Relaxed structures: P212121 As2O5(100) on Fd-3m Si(100)

1 cell of As2O5(100) on 5 of Si(100), with [001] along [01-3]; the film is strained by +1.3% and −0.8% in the plane and −0.1% along its normal. The learned potential PET-MAD placed the film on the substrate, for up to three pairs of terminations. DFT then relaxed up to 6 Å on each side of the interface, with the rest of the substrate held and the rest of the film rigid, and the same atoms of each slab alone.

The strained slab of P212121 As2O5(100) alone (32 As and 80 O atoms), relaxed in r2SCAN+rVV10:
112
Lattice="3.8403 7.6806 0 -7.6806 3.8403 0 0 0 33.6" pbc="T T F"
O -0.744 3.465 6.939
O -3.522 3.819 7.762
O -6.04 5.036 7.9
O -4.462 2.741 8.045
As -1.789 3.407 8.153
As 2.209 5.19 8.193
O -4.803 7.477 8.781
O -2.21 1.916 8.94
As -5.729 6.022 9.116
O -4.256 10.083 9.105
O 0.867 5.429 9.284
O -1.503 4.497 9.465
As -0.078 9.584 9.528
O 0.449 2.796 9.749
O -1.82 8.955 9.803
O 0.419 7.997 10.094
O -4.686 5.497 10.408
As -3.174 9.842 10.373
As 0.025 4.377 10.472
O -6.476 3.732 10.73
O -3.785 3.063 10.752
O -0.683 5.867 11.357
O 1.486 4.27 11.547
As -4.942 4.197 11.623
As 0.242 7.246 11.617
O -0.935 3.373 11.683
O -3.785 9.022 11.714
O 1.881 6.913 11.942
O -3.428 4.84 12.437
O -6.025 5.312 12.575
As 2.296 5.302 12.741
O -0.669 8.167 12.666
As -2.102 3.827 12.796
O -5.26 2.919 12.866
O -2.633 2.239 13.127
O -4.734 7.678 13.59
O 0.829 5.521 13.777
As -5.672 6.287 13.895
As -0.378 9.56 13.895
O -4.419 10.207 13.945
O -1.526 4.685 14.117
O 0.404 2.896 14.295
O -1.891 8.885 14.688
O 0.661 8.373 14.86
O -3.926 3.138 15.145
As 0.056 4.533 15.068
O -4.681 5.573 15.055
As -3.226 9.877 15.087
O -6.558 3.8 15.399
O -0.598 6.022 15.903
O 1.509 4.346 16.101
As -4.954 4.152 16.214
As 0.34 7.414 16.21
O -0.908 3.507 16.262
O -3.803 9.039 16.435
O 1.944 6.966 16.616
O -3.44 4.828 17.005
O -6.004 5.328 17.177
As -2.102 3.841 17.402
As 2.293 5.329 17.388
O -0.649 8.128 17.373
O -5.255 2.899 17.468
O -2.613 2.238 17.713
O -4.734 7.678 18.218
O 0.829 5.521 18.405
As -5.672 6.287 18.523
As -0.378 9.56 18.523
O -4.419 10.207 18.573
O -1.526 4.685 18.746
O 0.404 2.896 18.923
O -1.891 8.885 19.316
O 0.661 8.373 19.488
As 0.056 4.533 19.696
O -4.681 5.573 19.683
As -3.226 9.877 19.715
O -3.926 3.138 19.773
O -6.558 3.8 20.027
O -0.598 6.022 20.531
O 1.513 4.335 20.727
As 0.339 7.408 20.821
O -0.878 3.465 20.941
As -4.96 4.142 20.852
O -3.783 9.007 21.043
O 1.951 6.963 21.174
O -3.427 4.777 21.67
O -6.017 5.344 21.911
O -0.721 8.072 21.94
O -5.296 2.854 22.02
As -2.162 3.673 21.988
As 2.344 5.359 21.976
O -2.714 2.099 22.236
O 0.756 5.598 22.883
O -4.789 7.696 22.88
As -0.491 9.46 23.128
As -5.719 6.326 23.246
O -4.45 10.191 23.199
O -1.658 4.268 23.511
O 0.454 3.046 23.847
O -2.011 8.854 23.866
As -0.094 4.8 24.102
O 0.52 8.328 24.163
O -3.996 3.107 24.287
O -4.869 5.622 24.519
As -3.402 9.692 24.495
O -1.102 6.168 24.713
O -6.63 3.621 24.808
As -4.986 4.002 25.413
As -0.17 7.427 25.465
O 0.876 4.897 25.618
O -4 8.864 25.725
O 1.216 6.281 25.814
O -0.725 8.283 26.702

The strained slab of P212121 As2O5(100) alone (32 As and 80 O atoms), relaxed in r2SCAN+rVV10:
112
Lattice="3.8403 7.6806 0 -7.6806 3.8403 0 0 0 33.6" pbc="T T F"
O -4.349 7.189 6.742
As -3.609 11.161 7.107
O -3.045 9.567 7.667
As -4.021 8.141 7.987
O 2.538 7.502 8.059
O -6.388 4.449 8.159
O 2.208 5.004 8.662
O -3.972 3.078 8.842
O -2.241 4.941 9.093
O -2.944 7.526 9.212
As -5.149 4.087 9.32
O -1.287 4.158 9.376
As 2.036 6.601 9.494
O -4.725 5.749 9.631
O 1.226 8.111 10.091
As -1.755 2.006 10.263
O 0.695 5.691 10.299
As -3.223 6.266 10.478
O -4.324 10.214 10.53
O -5.857 3.478 10.737
O -0.165 1.384 10.768
O -1.625 6.912 11.177
O -4.187 7.442 11.463
O -2.606 2.52 11.663
As -7.382 3.711 11.682
O -3.395 4.964 11.683
As -0.298 5.981 11.655
O -0.752 4.391 12.023
O -2.892 9.846 12.536
O 2.693 7.689 12.723
As -2.38 3.963 12.774
O -6.415 4.739 12.84
As -3.812 8.448 12.782
O 0.329 6.835 12.945
O 2.255 5.056 13.145
O -3.899 3.331 13.571
O -1.348 2.818 13.743
O -2.849 7.699 13.938
As -5.235 4.322 13.97
O -2.094 5.264 14.029
As 1.887 6.66 13.951
O -4.726 5.926 14.283
O 1.234 8.148 14.786
O -4.34 10.312 14.985
As -1.669 1.859 15.093
O 0.924 5.633 15.145
As -3.123 6.278 15.097
O -5.811 3.485 15.318
O -0.064 1.412 15.499
O -1.608 6.954 15.888
O -4.173 7.454 16.06
O -2.658 2.573 16.257
As -0.27 5.967 16.286
As -3.556 11.296 16.272
O -3.423 5.025 16.352
O -0.782 4.364 16.597
O -2.902 9.804 17.102
O 2.661 7.646 17.288
As -2.386 4.005 17.406
As -3.84 8.413 17.406
O -6.428 4.652 17.457
O 0.306 6.811 17.629
O 2.235 5.022 17.807
O -3.899 3.331 18.2
O -1.348 2.818 18.372
As -5.235 4.322 18.599
As 1.887 6.66 18.58
O -2.849 7.699 18.567
O -2.094 5.264 18.657
O -4.726 5.926 18.911
O 1.234 8.148 19.415
O -4.34 10.312 19.613
As -1.669 1.859 19.722
As -3.123 6.278 19.725
O 0.924 5.633 19.774
O -5.811 3.485 19.946
O -0.064 1.412 20.128
O -1.608 6.954 20.516
O -4.184 7.427 20.797
O -2.64 2.514 20.924
O -3.436 4.985 20.902
As -0.296 5.933 20.852
As -3.535 11.317 20.935
O -0.814 4.334 21.125
O -2.932 9.796 21.763
O 2.642 7.685 21.919
As -2.409 3.993 21.967
O -6.353 4.633 22.109
As -3.919 8.466 22.089
O 0.223 6.816 22.171
O 2.22 5.141 22.573
O -3.82 3.416 22.891
O -1.297 2.972 23.098
O -1.979 5.394 23.055
As 1.706 6.822 23.199
As -5.279 4.261 23.398
O -4.63 5.922 23.542
O -3.085 7.867 23.453
O 0.849 8.409 23.771
As -2.97 6.22 24.171
As -1.853 1.875 24.254
O 0.801 5.809 24.399
O -0.443 0.826 24.453
O 2.926 7.162 24.565
O -5.761 3.479 24.709
O -1.675 7.012 25.103
O -3.364 5.15 25.529
O -2.379 2.563 25.704
As -0.202 6.287 25.722
O -0.743 4.659 26.119
As -2.373 4.143 26.617
O 0.388 7.162 26.92

The interface (32 As, 10 H, 80 O and 85 Si atoms), relaxed in r2SCAN+rVV10:
207
Lattice="3.8403 7.6806 0 -7.6806 3.8403 0 0 0 57.6" pbc="T T F"
H -1.918 1.659 7.026
H -5.758 5.5 7.026
H -1.918 5.5 7.026
H 1.923 5.5 7.026
H -1.918 9.34 7.026
H -5.766 3.691 8.176
H -1.926 3.691 8.176
H -5.766 7.531 8.176
H -1.926 7.531 8.176
H 1.915 7.531 8.176
Si -1.92 2.223 8.4
Si -5.761 6.063 8.4
Si -1.92 6.063 8.4
Si 1.92 6.063 8.4
Si -1.92 9.904 8.4
Si -0.001 1.895 9.691
Si -3.842 5.736 9.691
Si -0.001 5.736 9.691
Si -3.842 9.576 9.691
Si -0.001 9.576 9.691
Si -3.84 3.818 11.047
Si 0 3.818 11.047
Si -3.84 7.658 11.047
Si 0 7.658 11.047
Si -3.84 11.498 11.047
Si -5.761 3.842 12.403
Si -1.921 3.842 12.403
Si 1.92 3.842 12.403
Si -1.921 7.683 12.403
Si 1.92 7.683 12.403
Si -1.92 1.92 13.758
Si -5.76 5.76 13.758
Si -1.92 5.76 13.758
Si 1.92 5.76 13.758
Si -1.92 9.601 13.758
Si -3.84 1.92 15.116
Si 0 1.92 15.116
Si -3.84 5.76 15.116
Si 0 5.76 15.116
Si -3.84 9.601 15.116
Si 0 0 16.473
Si -3.84 3.84 16.473
Si 0 3.84 16.473
Si -3.84 7.681 16.473
Si 0 7.681 16.473
Si -5.76 3.84 17.831
Si -1.92 3.84 17.831
Si 1.92 3.84 17.831
Si -1.92 7.681 17.831
Si 1.92 7.681 17.831
Si -1.92 1.92 19.189
Si -5.76 5.76 19.189
Si -1.92 5.76 19.189
Si 1.92 5.76 19.189
Si -1.92 9.601 19.189
Si -3.84 1.92 20.547
Si 0 1.92 20.547
Si -3.84 5.76 20.547
Si 0 5.76 20.547
Si -3.84 9.601 20.547
Si 0 0 21.904
Si -3.84 3.84 21.904
Si 0 3.84 21.904
Si -3.84 7.681 21.904
Si 0 7.681 21.904
Si -5.76 3.84 23.262
Si -1.92 3.84 23.262
Si 1.92 3.84 23.262
Si -1.92 7.681 23.262
Si 1.92 7.681 23.262
Si -1.92 1.92 24.62
Si -5.76 5.76 24.62
Si -1.92 5.76 24.62
Si 1.92 5.76 24.62
Si -1.92 9.601 24.62
Si -3.827 1.98 25.943
Si 0.007 1.839 25.973
Si 0.007 5.72 25.972
Si -3.847 5.857 25.98
Si -3.871 9.6 26.024
Si 0.022 7.716 27.229
Si 0.007 3.738 27.3
Si -3.895 3.933 27.267
Si 3.796 7.652 27.433
Si -3.866 7.719 27.46
Si -1.952 3.842 28.574
Si -1.813 7.848 28.645
Si -5.752 3.674 28.706
Si 1.822 3.806 28.82
Si 1.821 7.731 28.778
Si -1.195 5.813 29.607
Si -2.935 2.047 29.844
Si 1.147 5.764 29.945
Si -5.556 5.583 30.034
O -3.894 5.706 30.135
Si -1.455 9.607 30.251
As -1.014 1.871 31.147
O -1.587 5.933 31.243
As -3.202 6.304 31.615
O -5.917 5.364 31.705
O 1.327 5.762 31.653
O -0.212 3.553 31.765
O -3.742 7.744 32.081
O -3.515 4.922 32.628
As 0.474 4.742 32.744
O -1.635 1.296 32.841
O -0.843 7.995 32.849
As -5.202 4.69 33.148
O -6.871 4.022 33.647
O -4.557 3.147 33.734
O -0.723 5.442 33.698
O 1.723 4.335 33.862
As -0.529 1.125 34.109
As -0.998 7.195 34.245
O -5.085 5.845 34.399
O -0.055 2.707 34.504
O -2.305 6.319 35.134
O -1.833 8.72 35.17
As -4.763 2.432 35.278
As 1.539 3.184 35.281
O 0.361 7.087 35.306
O 2.699 8.005 35.441
O -3.108 2.075 35.591
O -4.614 7.749 36.022
O 0.538 4.394 36.215
O -5.62 3.412 36.335
As -3.282 6.774 36.449
As 1.16 8.199 36.465
O -6.415 5.827 36.596
O -3.777 5.179 36.797
O 1.809 6.719 37.277
O -0.309 8.401 37.464
O -1.717 1.567 37.632
As -5.356 4.76 37.582
As 0.871 5.328 37.582
O -2.664 7.566 37.805
O -0.734 5.777 37.982
O -6.869 4.086 38.375
O -4.317 3.573 38.547
O 1.862 4.613 38.742
As -0.524 1.237 38.774
O -5.064 6.019 38.833
As -1.082 7.414 38.756
O -0.015 2.841 39.087
O -1.736 8.903 39.59
O 0.371 7.226 39.789
As -4.638 2.614 39.897
As 1.588 3.192 39.901
O -2.046 6.388 39.949
O 2.74 8.08 40.122
O -3.034 2.167 40.303
O -4.578 7.709 40.692
O 0.538 4.368 40.864
O -5.627 3.328 41.061
As -3.24 6.721 41.09
As 1.155 8.21 41.076
O -6.393 5.78 41.156
O -3.751 5.119 41.401
O 1.809 6.719 41.906
O -0.309 8.401 42.092
As -5.356 4.76 42.21
As 0.871 5.328 42.21
O -1.717 1.567 42.261
O -2.664 7.566 42.433
O -0.734 5.777 42.611
O -6.869 4.086 43.004
O -4.317 3.573 43.176
As -0.524 1.237 43.403
O 1.862 4.613 43.371
As -1.082 7.414 43.384
O -5.064 6.019 43.461
O -0.015 2.841 43.715
O -1.736 8.903 44.219
O 0.363 7.226 44.409
As -4.608 2.59 44.487
As 1.582 3.194 44.559
O -2.073 6.348 44.616
O 2.754 8.054 44.737
O -2.999 2.148 44.852
O -4.559 7.662 45.369
O 0.6 4.367 45.58
O -5.604 3.243 45.657
O -6.437 5.671 45.693
As 1.192 8.214 45.655
As -3.272 6.623 45.757
O -3.86 5.095 46.172
O 1.748 6.795 46.57
O -0.306 8.537 46.65
As -5.531 4.609 46.826
O -1.73 1.612 46.917
As 0.94 5.296 46.992
O -0.728 5.876 47.2
O -2.719 7.369 47.196
O -7.116 3.744 47.386
As -1.048 7.537 47.816
O -4.485 3.595 47.932
As -0.555 1.021 47.965
O 0.524 2.404 48.24
O 1.76 4.717 48.241
O -5.809 5.734 48.283
O -1.819 8.838 48.778
O 0.072 7.162 49.142
As -4.927 2.657 49.305
O 2.627 8.125 49.421
O -3.288 2.121 49.662
As 1.019 8.185 50.264
O -5.754 3.314 50.506

The strained slab of P212121 As2O5(100) alone (32 As and 80 O atoms), relaxed in r2SCAN+rVV10:
112
Lattice="3.8403 7.6806 0 -7.6806 3.8403 0 0 0 33.6" pbc="T T F"
O -1.998 6.275 6.818
As -6.026 6.909 7.051
O -4.452 7.519 7.625
O 0.635 4.313 7.891
As -3.039 6.53 8.005
O -6.268 5.534 8.162
O -3.789 5.042 8.526
O 1.148 6.893 9.018
O -0.061 7.683 9.019
O -1.565 1.575 9.08
As 0.691 5.209 9.338
O -2.571 7.439 9.39
As -5.291 4.884 9.491
O -0.872 5.432 9.92
O -4.429 3.436 10.101
O -6.808 4.147 10.133
As -0.6 1.285 10.321
O 1.876 4.641 10.393
As -1.122 7.223 10.473
O -4.945 6.091 10.647
O 0.112 2.837 10.723
O -1.734 8.854 11.131
As -4.7 2.557 11.546
As 1.576 3.247 11.64
O 0.29 7.141 11.581
O -2.16 6.349 11.665
O 2.701 8.149 11.742
O -3.096 2.152 11.93
O -4.6 7.775 12.443
O 0.515 4.389 12.575
O -5.623 3.358 12.688
As 1.161 8.225 12.731
As -3.284 6.764 12.822
O -6.392 5.812 12.863
O -3.789 5.163 13.108
O 1.804 6.753 13.596
O -0.313 8.435 13.783
As -5.361 4.794 13.901
As 0.866 5.362 13.901
O -1.722 1.601 13.951
O -2.669 7.599 14.124
O -0.739 5.811 14.301
O -6.874 4.119 14.694
O -4.322 3.607 14.867
As -0.529 1.271 15.093
O 1.857 4.647 15.062
As -1.087 7.448 15.074
O -5.069 6.053 15.152
O -0.02 2.875 15.406
O -1.74 8.937 15.909
O 0.366 7.26 16.108
As -4.643 2.648 16.216
As 1.583 3.226 16.22
O -2.051 6.421 16.268
O 2.735 8.114 16.441
O -3.039 2.201 16.622
O -4.582 7.743 17.011
O 0.533 4.402 17.183
O -5.632 3.362 17.38
As -3.244 6.755 17.409
As 1.15 8.244 17.395
O -6.397 5.814 17.475
O -3.756 5.152 17.72
O 1.804 6.753 18.225
O -0.313 8.435 18.411
As -5.361 4.794 18.529
As 0.866 5.362 18.529
O -1.722 1.601 18.58
O -2.669 7.599 18.752
O -0.739 5.811 18.93
O -6.874 4.119 19.323
O -4.322 3.607 19.495
As -0.529 1.271 19.722
O 1.857 4.647 19.69
As -1.087 7.448 19.703
O -5.069 6.053 19.78
O -0.02 2.875 20.034
O -1.74 8.937 20.538
O 0.358 7.26 20.728
As -4.612 2.624 20.806
As 1.577 3.228 20.878
O -2.078 6.382 20.935
O 2.749 8.088 21.056
O -3.004 2.182 21.171
O -4.564 7.696 21.688
O 0.595 4.401 21.899
O -5.609 3.277 21.976
O -6.442 5.705 22.012
As 1.188 8.248 21.974
As -3.277 6.657 22.076
O -3.865 5.128 22.491
O 1.743 6.829 22.889
O -0.311 8.57 22.969
As -5.536 4.643 23.145
O -1.735 1.645 23.236
As 0.935 5.329 23.311
O -0.732 5.91 23.519
O -2.724 7.402 23.515
O -7.12 3.778 23.705
As -1.052 7.571 24.135
As -0.559 1.055 24.284
O -4.49 3.628 24.251
O 0.519 2.438 24.559
O 1.755 4.751 24.56
O -5.813 5.768 24.602
O -1.824 8.872 25.097
O 0.067 7.196 25.461
As -4.931 2.691 25.624
O 2.622 8.159 25.74
O -3.292 2.155 25.981
As 1.014 8.219 26.583
O -5.759 3.348 26.825
